Relaxed structures: amorphous Zn55Si25W20 oxide

A learned potential made each cell by melting and quenching, and DFT then relaxed it at 0 K.

A cell of the glass, with its volume free (O61Si10W7Zn20), relaxed in r2SCAN+rVV10:
98
Lattice="10.7375 0 0 0 10.7375 0 0 0 10.7375" pbc="T T T"
O 8.603 9.801 0.036
O 7.96 1.68 0.126
O 2.57 8.58 0.073
Zn 9.599 7.945 0.335
W 5.953 6.86 0.418
O 2.558 3.098 0.656
Zn 8.559 5.2 0.716
O 4.193 6.638 0.659
O 5.225 0.306 0.803
O 2.244 0.326 1.062
Zn 0.595 2.387 1.107
O 10.477 4.18 1.12
O 6.66 5.182 1.128
O 1.535 6.267 1.35
O 0.271 8.921 1.275
W 8.585 0.052 1.584
O 9.6 6.516 1.812
O 10.054 0.95 1.921
Si 0.155 5.495 1.899
W 1.789 9.607 1.91
O 6.492 7.623 2.094
Si 5.522 0.815 2.319
Zn 5.749 4.033 2.264
O 7.156 0.926 2.429
O 3.258 8.642 2.469
O 4.926 2.303 2.6
Zn 3.127 3.2 2.564
O 8.635 9.437 2.734
Zn 2.936 6.649 2.779
O 1.469 2.263 2.935
O 3.917 4.892 2.888
Zn 8.151 7.61 3.395
Zn 5.268 8.519 3.399
O 0.386 5.09 3.458
O 5.066 10.518 3.506
O 1.273 10.208 3.572
O 6.389 4.682 4.052
O 1.43 7.275 4.131
O 4.272 7.013 4.276
W 1.207 1.438 4.534
Si 0.237 6.276 4.556
O 9.491 6.918 4.708
W 4.888 5.346 4.75
O 6.697 7.921 4.852
O 2.764 0.843 5.073
Zn 1.627 8.867 5.124
O 10.368 0.62 5.169
Zn 4.832 0.508 5.257
O 3.754 4.025 5.351
O 1.149 2.861 5.57
O 0.597 5.579 6.012
O 6.476 10.111 6.138
O 7.404 1.718 6.289
O 9.256 3.791 6.289
Si 6.471 8.457 6.349
O 0.003 8.935 6.312
O 5.417 5.766 6.4
O 2.902 9.296 6.434
Zn 2.222 4.129 6.622
Zn 9.322 7.611 6.608
Si 10.395 10.489 6.585
O 4.569 1.423 6.855
Zn 5.143 3.191 7.037
Si 7.383 0.313 7.141
Si 8.073 2.994 7.059
Si 10.284 4.822 7.065
O 5.098 8.167 7.193
O 8.912 10.498 7.203
O 7.627 8.103 7.441
O 0.816 0.489 7.455
Zn 2.905 0.582 7.459
O 6.865 3.92 7.553
O 9.365 5.976 7.714
Si 3.656 8.715 7.725
O 0.628 4.012 7.953
O 3.699 4.192 7.994
Zn 4.578 5.998 8.118
O 8.817 2.209 8.298
Zn 0.477 2.119 8.398
O 3.088 7.345 8.517
O 6.789 0.129 8.632
Zn 7.7 5.57 8.728
O 3.706 9.974 8.73
O 2.486 2.004 8.912
Zn 7.396 8.944 9.327
O 5.913 5.965 9.44
W 3.318 3.331 9.756
O 0.473 7.078 9.806
Si 8.939 2.568 9.913
O 8.541 4.127 9.896
O 2.617 5.142 9.912
O 4.998 2.833 10.029
Zn 6.212 1.259 10.084
O 10.465 2.08 10.158
W 2.137 6.889 10.273
O 7.989 7.088 10.342
O 5.749 8.541 10.331
Zn 4.184 9.738 10.577
